Relaxed surfaces of PtTe2 (R-3m)

Miller indices refer to the conventional cell with roughly a = 4.0 Å, c = 18.0 Å. A slab's termination, or an adsorbate's site, needn't be the most stable one. Unless it was free, the lattice is the bulk crystal's, which may come from another functional.

A (0001) slab (3 Pt and 6 Te atoms), relaxed in r2SCAN+rVV10:
9
Lattice="3.9682 0 0 -1.9841 3.4366 0 0 0 29.0058" pbc="T T F"
Te 0 0 7.104
Pt 0 2.291 8.512
Te 1.984 1.146 9.912
Te 0 2.291 13.1
Pt 1.984 1.146 14.503
Te 0 0 15.906
Te 1.984 1.146 19.094
Pt 0 0 20.494
Te 0 2.291 21.901
